Relaxed structures: P-6m2 MoP(10-10) on P42/mmc PtS(101)

5 cells of MoP(10-10) on 2 of PtS(101), with [1-21-6] along [010]; the film is strained by −1.7% and −3.0% in the plane and +1.6% along its normal. The learned potential PET-MAD placed the film on the substrate, for up to three pairs of terminations. DFT then relaxed up to 6 Å on each side of the interface, with the rest of the substrate held and the rest of the film rigid, and the same atoms of each slab alone.

The interface (25 Mo, 25 P, 32 Pt and 32 S atoms), relaxed in r2SCAN+rVV10:
114
Lattice="6.9529 0 0 0 7.0396 0 0 0 50.4" pbc="T T F"
S 0 3.448 6.942
S 3.476 3.448 6.942
Pt 1.737 2.14 7.733
Pt 5.214 2.14 7.733
Pt 0.003 5.553 7.749
Pt 3.479 5.553 7.749
S 0.001 0.762 8.397
S 3.477 0.762 8.397
S 0.002 5.122 9.952
S 3.478 5.122 9.952
Pt 0 0.27 10.671
Pt 3.477 0.27 10.671
Pt 1.74 3.781 10.667
Pt 5.217 3.781 10.667
S 0.002 2.452 11.428
S 3.478 2.452 11.428
S 0 6.826 12.934
S 3.476 6.826 12.934
Pt 0 1.975 13.69
Pt 3.476 1.975 13.69
Pt 1.738 5.495 13.69
Pt 5.215 5.495 13.69
S 0 4.164 14.445
S 3.476 4.164 14.445
S 0 1.503 15.957
S 3.476 1.503 15.957
Pt 1.738 0.172 16.713
Pt 5.215 0.172 16.713
Pt 0 3.692 16.713
Pt 3.476 3.692 16.713
S 0 5.881 17.468
S 3.476 5.881 17.468
S 0 3.22 18.98
S 3.476 3.22 18.98
Pt 1.738 1.889 19.735
Pt 5.215 1.889 19.735
Pt 0 5.409 19.735
Pt 3.476 5.409 19.735
S 0 0.558 20.491
S 3.476 0.558 20.491
S 0 4.937 22.003
S 3.476 4.937 22.003
Pt 0 0.086 22.758
Pt 3.476 0.086 22.758
Pt 1.738 3.606 22.758
Pt 5.215 3.606 22.758
S 0 2.275 23.514
S 3.476 2.275 23.514
S 3.459 6.636 25.013
S 0.003 6.656 25.032
Pt 0.052 1.816 25.797
Pt 3.401 1.787 25.754
Pt 1.731 5.303 25.773
Pt 5.21 5.319 25.787
S 3.469 3.961 26.537
S 6.946 3.987 26.553
S 3.386 1.247 27.974
S 0.031 1.386 28.083
Pt 5.195 6.983 28.502
Pt 3.325 3.338 28.838
Pt 1.711 6.954 28.807
Pt 0.049 3.64 28.918
S 3.577 5.542 29.318
S 6.803 5.77 29.492
P 2.965 2.661 31.123
P 0.159 3.794 31.246
P 5.729 1.176 31.271
P 4.196 5.428 31.449
P 1.647 6.783 31.405
Mo 6.415 6.051 32.299
Mo 3.662 0.541 32.43
Mo 0.876 1.826 32.396
Mo 5.001 3.27 32.392
Mo 2.176 4.645 32.435
P 6.414 2.553 34.229
P 3.624 3.959 34.249
P 0.82 5.382 34.235
P 5.037 6.774 34.216
P 2.251 1.164 34.259
Mo 0.154 0.452 35.207
Mo 4.332 1.856 35.221
Mo 1.537 3.263 35.219
Mo 5.709 4.661 35.2
Mo 2.933 6.08 35.205
P 5.715 1.15 37.08
P 2.934 2.558 37.08
P 0.153 3.966 37.08
P 4.324 5.374 37.08
P 1.543 6.782 37.08
Mo 3.628 0.447 38.045
Mo 0.847 1.855 38.045
Mo 5.019 3.263 38.045
Mo 2.238 4.67 38.045
Mo 6.41 6.078 38.045
P 2.237 1.151 39.916
P 6.409 2.559 39.916
P 3.627 3.967 39.916
P 0.846 5.375 39.916
P 5.018 6.783 39.916
Mo 0.151 0.446 40.88
Mo 4.323 1.854 40.88
Mo 1.542 3.262 40.88
Mo 5.713 4.67 40.88
Mo 2.932 6.078 40.88
P 5.715 1.152 42.782
P 2.934 2.56 42.782
P 0.153 3.968 42.782
P 4.325 5.376 42.782
P 1.543 6.784 42.782
Mo 3.63 0.448 43.553
Mo 0.849 1.856 43.553
Mo 5.021 3.264 43.553
Mo 2.24 4.672 43.553
Mo 6.411 6.08 43.553

The strained slab of P-6m2 MoP(10-10) alone (25 Mo and 25 P atoms), relaxed in r2SCAN+rVV10:
50
Lattice="6.9529 0 0 0 7.0396 0 0 0 25.6" pbc="T T F"
P 5.699 1.12 6.646
P 2.918 2.528 6.646
P 0.136 3.935 6.646
P 4.308 5.343 6.646
P 1.527 6.751 6.646
Mo 3.613 0.415 7.734
Mo 0.832 1.823 7.735
Mo 5.004 3.231 7.734
Mo 2.223 4.639 7.735
Mo 6.394 6.047 7.734
P 2.222 1.119 9.558
P 6.394 2.527 9.558
P 3.613 3.935 9.558
P 0.832 5.343 9.558
P 5.003 6.751 9.558
Mo 0.136 0.415 10.527
Mo 4.308 1.823 10.527
Mo 1.527 3.231 10.527
Mo 5.699 4.639 10.527
Mo 2.918 6.047 10.527
P 5.699 1.119 12.398
P 2.918 2.527 12.398
P 0.137 3.935 12.398
P 4.308 5.343 12.398
P 1.527 6.751 12.398
Mo 3.612 0.416 13.363
Mo 0.831 1.824 13.363
Mo 5.003 3.232 13.363
Mo 2.222 4.639 13.363
Mo 6.394 6.047 13.363
P 2.221 1.121 15.235
P 6.393 2.529 15.235
P 3.611 3.937 15.235
P 0.83 5.344 15.235
P 5.002 6.752 15.235
Mo 0.135 0.415 16.198
Mo 4.307 1.823 16.198
Mo 1.526 3.231 16.198
Mo 5.697 4.639 16.198
Mo 2.916 6.047 16.198
P 5.699 1.121 18.101
P 2.918 2.529 18.101
P 0.137 3.937 18.101
P 4.309 5.345 18.101
P 1.527 6.753 18.101
Mo 3.614 0.417 18.872
Mo 0.833 1.825 18.872
Mo 5.005 3.233 18.872
Mo 2.224 4.641 18.872
Mo 6.395 6.049 18.872
